Relaxed surfaces of GeZn7S8Cl8H8 (P1)

Miller indices refer to the conventional cell with roughly a = 10.8 Å, b = 10.3 Å, c = 7.8 Å, alpha = 113.6°, beta = 113.5°, gamma = 60.4°. A slab's termination, or an adsorbate's site, needn't be the most stable one. Unless it was free, the lattice is the bulk crystal's, which may come from another functional.

A (011) slab (24 Cl, 3 Ge, 24 H, 24 S and 21 Zn atoms), relaxed in r2SCAN with the first 37 atoms held:
96
Lattice="10.6876 0 0 2.5548 12.735 0 0 0 28.4446" pbc="T T F"
Cl 6.838 1.998 11.588
Cl 3.553 11.652 11.741
Cl 7.981 8.48 11.837
Cl 2.223 5.252 11.878
H 4.09 9.267 12.298
H 3.073 2.936 12.407
H 9.12 6.103 12.405
S 4.331 8.076 12.886
Cl 10.919 11.525 12.89
S 3.268 1.738 12.997
H 10.313 2.041 13.003
S 9.386 4.954 13.057
Zn 5.492 2.091 13.459
Zn 6.425 8.707 13.591
Zn 13.016 12.081 13.676
Zn 11.498 5.583 13.757
Cl 5.779 4.291 14.214
Cl 11.509 7.857 14.219
Cl 6.321 10.936 14.184
S 10.35 1.572 14.27
Ge 9.016 11.04 14.427
Zn 7.815 5.264 14.724
Zn 2.986 8.569 14.701
Zn 1.85 2.238 14.77
H 3.112 4.718 15.049
S 6.202 0.622 15.125
H 7.523 0.889 15.061
H 8.669 7.864 15.084
S 7.4 7.475 15.312
H 4.176 10.935 15.372
S 1.857 4.451 15.46
S 2.844 10.733 15.46
Cl 3.852 7.302 16.455
Cl 8.7 4.221 16.608
Cl 2.44 1.049 16.704
Cl 9.924 10.556 16.745
H 9.237 1.836 17.165
Cl 6.632 6.269 6.762
Cl 8.074 12.566 7.152
Cl 0.975 3.824 7.438
H 7.545 4.151 7.429
H 1.642 1.023 7.566
H 8.769 10.602 7.775
H 5.443 9.432 7.967
S 7.822 2.991 8.076
S 4.437 12.569 8.158
S 9.002 9.361 8.334
Zn 9.936 3.497 8.737
Zn 6.047 6.824 8.738
Zn 4.093 0.333 8.763
Cl 11.551 12.033 9.14
Cl 4.133 2.646 9.216
S 5.33 8.948 9.218
Zn 10.904 9.912 9.355
Ge 1.706 6.146 9.636
Zn 6.271 3.302 9.747
Cl 10.102 5.928 9.729
Zn 0.41 0.148 9.872
Zn 7.4 9.805 9.979
H 2.711 8.893 10.08
H 1.207 2.665 10.522
S 12.197 8.478 10.535
H 8.593 12.212 10.502
S 10.608 2.276 10.608
S 5.932 5.461 10.561
S 7.291 11.957 10.732
H 7.203 5.704 10.927
H 10.923 8.045 16.95
H 6.035 11.458 17.277
S 11.067 6.998 17.788
H 7.061 7.263 17.848
S 9.598 0.744 17.865
Cl 5.098 4.147 17.895
S 6.319 10.315 17.93
Zn 2.568 7.617 18.383
Zn 7.373 4.57 18.504
Zn 1.047 1.173 18.559
Zn 8.407 10.97 18.62
Cl 6.011 0.466 19.03
Cl 2.655 9.805 18.96
Cl 1.671 3.555 19.077
S 7.346 6.811 19.089
Zn 9.417 7.838 19.105
Zn 8.223 1.009 19.737
Zn 4.803 10.506 19.744
H 3.215 0.354 20.012
Ge 3.833 3.997 19.954
S 3.166 6.293 20.203
H 10.6 10.169 20.178
S 1.943 0.031 20.32
S 7.801 3.248 20.318
S 9.338 9.712 20.338
H 9.077 3.624 20.509
H 4.334 6.9 20.54
Cl 5.402 9.069 21.283
Cl 11.571 12.446 21.289

A (011) slab (24 Cl, 3 Ge, 24 H, 24 S and 21 Zn atoms), relaxed in r2SCAN with the first 36 atoms held:
96
Lattice="10.6876 0 0 2.5548 12.735 0 0 0 28.388" pbc="T T F"
Cl 12.378 9.429 11.684
Cl 6.539 6.348 11.837
Cl 10.967 3.177 11.933
Cl 7.763 12.683 11.974
H 7.076 3.963 12.394
H 1.418 0.799 12.501
H 8.613 10.367 12.504
S 7.317 2.773 12.983
Cl 3.217 6.221 12.987
S 8.808 9.169 13.094
H 5.166 9.472 13.099
S 4.239 12.385 13.154
Zn 11.033 9.523 13.555
Zn 9.41 3.403 13.687
Zn 5.314 6.777 13.772
Zn 3.796 0.279 13.853
Cl 3.808 2.554 14.315
Cl 9.307 5.632 14.28
Cl 11.319 11.722 14.31
S 5.203 9.003 14.367
Ge 1.314 5.736 14.523
Zn 5.972 3.265 14.797
Zn 2.668 12.695 14.82
Zn 7.391 9.669 14.866
H 8.652 12.149 15.145
H 0.968 2.56 15.18
S 11.743 8.053 15.222
H 2.376 8.32 15.158
S 10.385 2.171 15.408
H 7.162 5.631 15.468
S 5.83 5.429 15.556
S 7.397 11.883 15.556
Cl 6.838 1.998 16.551
Cl 3.553 11.652 16.704
Cl 2.223 5.252 16.841
Cl 7.981 8.48 16.8
Cl 9.913 1.024 6.998
Cl 10.933 7.401 7.271
H 12.891 11.575 7.542
H 7.13 8.341 7.631
Cl 6.243 11.374 7.552
Cl 6.35 1.071 7.666
H 11.709 5.377 7.814
H 8.278 4.23 8.12
S 2.474 10.383 8.157
S 1.233 4.096 8.264
S 7.348 7.201 8.316
Zn 8.489 1.431 8.598
Zn 9.544 7.76 8.937
Zn 4.469 11.14 8.956
Zn 3.199 4.502 9.236
Ge 4.593 0.476 9.275
S 8.266 3.672 9.344
Cl 3.732 6.703 9.316
Cl 9.488 10.043 9.519
Cl 1.967 0.6 9.755
H 5.695 3.438 9.764
Zn 11.651 10.797 9.826
Zn 10.36 4.445 9.944
Zn 5.807 7.613 9.936
S 4.503 2.985 10.211
H 10.174 0.485 10.492
H 11.608 6.859 10.498
S 8.853 0.222 10.586
H 6.587 10.161 10.616
S 5.316 9.724 10.709
S 10.333 6.583 10.827
H 9.227 5.489 16.698
H 3.289 2.137 16.827
H 4.216 9.423 17.24
H 10.073 1.959 17.793
S 9.374 4.863 17.894
Cl 10.648 11.545 17.912
S 3.407 1.536 18.035
S 4.474 8.316 17.965
Zn 5.599 2.173 18.421
Zn 11.434 5.778 18.548
Zn 12.936 12.036 18.534
Zn 6.602 8.825 18.58
Zn 7.552 5.656 18.953
S 10.329 1.57 19.072
Zn 1.723 2.646 19.056
Cl 11.495 7.964 19.133
Cl 7.207 11.051 19.222
Cl 5.738 4.362 19.273
Zn 3.049 8.546 19.783
Ge 9.469 11.327 19.945
H 8.755 7.813 19.99
H 7.757 1.323 20.08
S 6.469 0.955 20.25
S 7.479 7.481 20.286
S 1.483 4.462 20.359
H 2.721 5.009 20.378
S 2.579 10.757 20.418
H 3.847 11.139 20.647
Cl 3.805 7.162 21.305

A (100) slab (16 Cl, 2 Ge, 16 H, 16 S and 14 Zn atoms), relaxed in r2SCAN with the first 34 atoms held:
64
Lattice="7.7932 0 0 3.8033 9.4594 0 0 0 31.6512" pbc="T T F"
Cl 4.011 5.681 11.395
H 5.355 8.777 11.417
Zn 3.838 3.358 11.67
Zn 5.88 0.505 12.662
S 1.847 2.771 12.717
S 5.773 2.794 12.817
H 2.369 1.64 13.237
Ge 6.973 6.816 13.459
Cl 7.744 9.208 13.803
Cl 3.722 9.194 13.861
H 5.217 2.822 14.044
S 9.086 6.105 14.438
Zn 9.317 3.805 14.745
Cl 5.615 6.107 15.426
H 8.722 6.427 15.695
Zn 7.669 0.583 16.03
Cl 7.57 2.91 15.956
Cl 3.383 3.405 16.115
S 1.876 0.041 17.019
S 9.488 9.391 17.022
Zn 5.68 7.243 17.434
H 10.023 8.247 17.499
H 1.449 0.381 18.254
Zn 3.583 4.096 18.313
Cl 3.711 6.419 18.367
S 7.609 6.553 18.494
H 7.151 5.319 18.802
Zn 5.751 0.966 19.072
S 5.614 3.292 19.111
S 1.73 3.554 19.584
H 2.206 2.372 20.022
Cl 7.679 0.277 20.14
Cl 3.906 0.31 20.38
H 5.25 3.406 20.403
S 9.47 4.973 7.05
Cl 3.626 7.996 7.342
Cl 7.674 8.467 7.261
H 2.64 5.869 7.402
Zn 7.69 6.345 7.442
S 5.747 5.301 8.041
H 6.329 4.152 8.445
Zn 1.897 3.329 8.571
Cl 7.827 2.113 8.825
Zn 3.789 9.153 9.185
S 3.821 2.57 9.458
H 3.366 1.322 9.726
Zn 5.851 6.354 10.086
S 5.842 8.67 10.175
S 9.668 9.116 10.541
H 9.692 7.807 10.854
Cl 7.823 5.65 11.133
Zn 7.513 7.489 20.598
S 5.575 6.693 21.561
Zn 2.012 4.4 21.714
S 9.557 6.847 21.744
Zn 3.807 8.171 21.876
Cl 3.854 3.851 22.761
H 5.929 6.614 22.855
H 9.157 6.936 23.024
Ge 6.386 1.981 23.134
Cl 7.97 3.902 23.083
S 0.304 0.144 23.647
H 11.123 9.052 24.593
Cl 5.919 2.188 25.276

A (110) slab (16 Cl, 2 Ge, 16 H, 16 S and 14 Zn atoms), relaxed in r2SCAN with the first 28 atoms held:
64
Lattice="7.7932 0 0 0.1049 10.4689 0 0 0 29.0606" pbc="T T F"
Zn 3.97 0.094 11.506
S 2.091 9.377 11.456
S 6.076 9.436 11.548
S 5.942 4.06 11.684
Zn 0.139 5.26 11.651
S 2.074 3.987 11.755
H 1.518 2.948 12.408
H 5.648 8.55 12.473
Cl 4.085 6.878 13.352
Zn 2.158 8.149 13.395
Cl 3.871 1.352 13.465
Cl 0.312 6.689 13.503
Zn 5.619 2.85 13.611
Cl 7.477 1.47 13.971
H 6.406 8.055 15.089
S 5.387 4.294 15.428
S 2.02 9.309 15.411
Ge 3.275 5.499 15.537
Zn 7.783 10.406 15.692
Cl 1.916 3.447 15.937
S 5.929 9.037 15.88
H 1.657 8.258 16.172
H 5.023 3.38 16.35
H 3.453 0.145 16.993
Cl 0.013 1.083 17.714
Cl 4.045 6.431 17.766
Cl 7.817 6.374 17.784
Zn 5.985 7.798 17.83
H 2.79 3.174 7.068
Ge 0.218 0.382 7.214
S 6.382 4.419 7.32
S 2.049 9.406 7.432
S 2.363 4.189 7.842
H 6.321 3.185 7.852
Cl 6.329 9.425 7.859
Zn 4.452 5.009 8.166
H 1.427 8.515 8.227
H 7.521 5.702 8.874
Cl 4.237 6.938 9.348
Cl 0.274 1.513 9.516
Cl 4.036 1.531 9.699
Zn 2.139 2.863 9.749
S 0.27 6.612 9.75
Zn 6.266 8.019 9.772
H 2.615 8.394 10.698
H 6.445 3.039 10.961
S 3.928 1.059 17.864
Zn 1.992 2.305 17.946
H 6.304 2.954 18.654
H 1.813 8.637 18.937
S 5.823 3.8 19.592
Zn 7.825 4.943 19.645
S 2.009 3.781 19.681
S 5.976 8.924 19.816
Zn 4.039 10.169 19.767
S 1.962 9.214 20.144
H 5.478 7.922 20.582
H 1.574 2.94 20.654
Zn 6.09 2.209 21.21
Zn 2.272 7.21 21.177
Cl 0.239 6.277 21.535
Cl 4.148 1.156 21.61
Cl 4.109 6.37 21.876
Cl 0.128 1.719 22.187

A (101) slab (24 Cl, 3 Ge, 24 H, 24 S and 21 Zn atoms), relaxed in r2SCAN with the first 39 atoms held:
96
Lattice="10.2664 0 0 -1.8796 12.9786 0 0 0 29.1433" pbc="T T F"
H 2.816 10.346 11.438
H 3.601 4.241 11.46
H 8.179 10.731 11.828
Cl 3.329 12.721 11.774
Cl 4.852 6.731 11.942
Cl -0.213 3.322 12.09
S -1.128 9.867 12.23
S 0.757 6.803 13.13
Ge 6.599 1.549 13.234
S 1.835 0.396 13.312
S 5.632 10.19 13.431
H -0.506 7.098 13.508
Cl 6.473 4.012 13.596
H 0.591 0.726 13.715
H 4.357 10.508 13.733
Zn 5.41 7.926 13.842
Zn 0.586 4.614 13.855
Zn -0.277 11.162 13.984
Cl 2.768 3.976 14.365
Cl 1.796 10.204 14.521
Cl 8.503 0.604 14.617
Cl 7.501 7.227 14.587
Zn 2.913 1.725 14.847
Zn 1.684 7.887 14.93
S 5.123 1.021 15.096
Zn 6.566 11.291 15.235
Zn 7.495 5.04 15.392
S 3.88 7.353 15.496
S 9.575 4.121 15.7
H 5.561 2.043 15.858
S -1.549 10.827 15.894
H 4.127 8.458 16.228
H -0.212 5.165 16.409
H -1.307 12.039 16.432
Cl 0.3 7.539 16.745
H 5.151 5.55 16.8
Cl 1.823 1.55 16.913
Cl 5.145 11.119 17.062
S 6.11 4.686 17.202
Cl 7.408 11.987 7.153
S 3.988 12.032 8.176
S 0.555 2.275 8.416
H 9.552 2.719 8.394
S 5.174 5.565 8.372
H 2.704 12.276 8.527
H 3.906 5.952 8.621
Ge -0.805 6.385 8.593
Cl -0.396 8.664 8.571
Zn 10.213 0.039 8.829
Cl 5.969 9.044 9.144
Zn 3.963 10.069 9.256
Cl 0.24 12.131 9.349
Cl 6.846 2.393 9.359
Zn 4.995 3.616 9.486
Cl 1.269 5.741 9.596
Zn 6.72 0.092 10.1
Zn 6.094 6.929 10.07
Zn 1.197 3.391 10.305
Zn 0.282 10.138 10.45
S 8.245 6.33 10.672
S 2.438 9.273 10.705
S 7.007 12.638 10.715
S 3.422 3.008 10.95
H 8.604 7.535 11.176
H 9.12 0.754 11.464
S 8.194 1.536 18.133
Cl 1.766 11.572 18.254
H 6.92 1.858 18.442
S 2.7 5.056 18.41
S 7.097 8.073 18.411
H 1.42 5.346 18.722
Ge 1.97 8.939 18.738
Zn 2.44 2.821 18.869
Zn 6.029 12.369 18.904
Zn 6.965 5.836 19.12
H 6.095 8.555 19.176
Cl 9.077 4.94 19.334
Zn 8.796 9.295 19.285
Cl 8.17 11.529 19.349
Cl 4.532 1.936 19.414
Zn 9.019 2.664 20.042
Zn 2.621 12.683 20.031
S 0.402 8.846 20.336
Cl 3.74 8.259 20.361
S 0.976 2.122 20.466
Zn 3.485 5.857 20.524
S 4.697 11.973 20.712
S 5.695 5.257 20.929
H 6.946 0.19 21.272
H 1.251 3.193 21.266
H 0.779 11.017 21.33
H 0.068 12.884 21.332
H 5.97 6.344 21.67
Cl 7.754 2.247 21.782
S 1.134 12.234 21.853
Cl 2.025 5.287 22.045
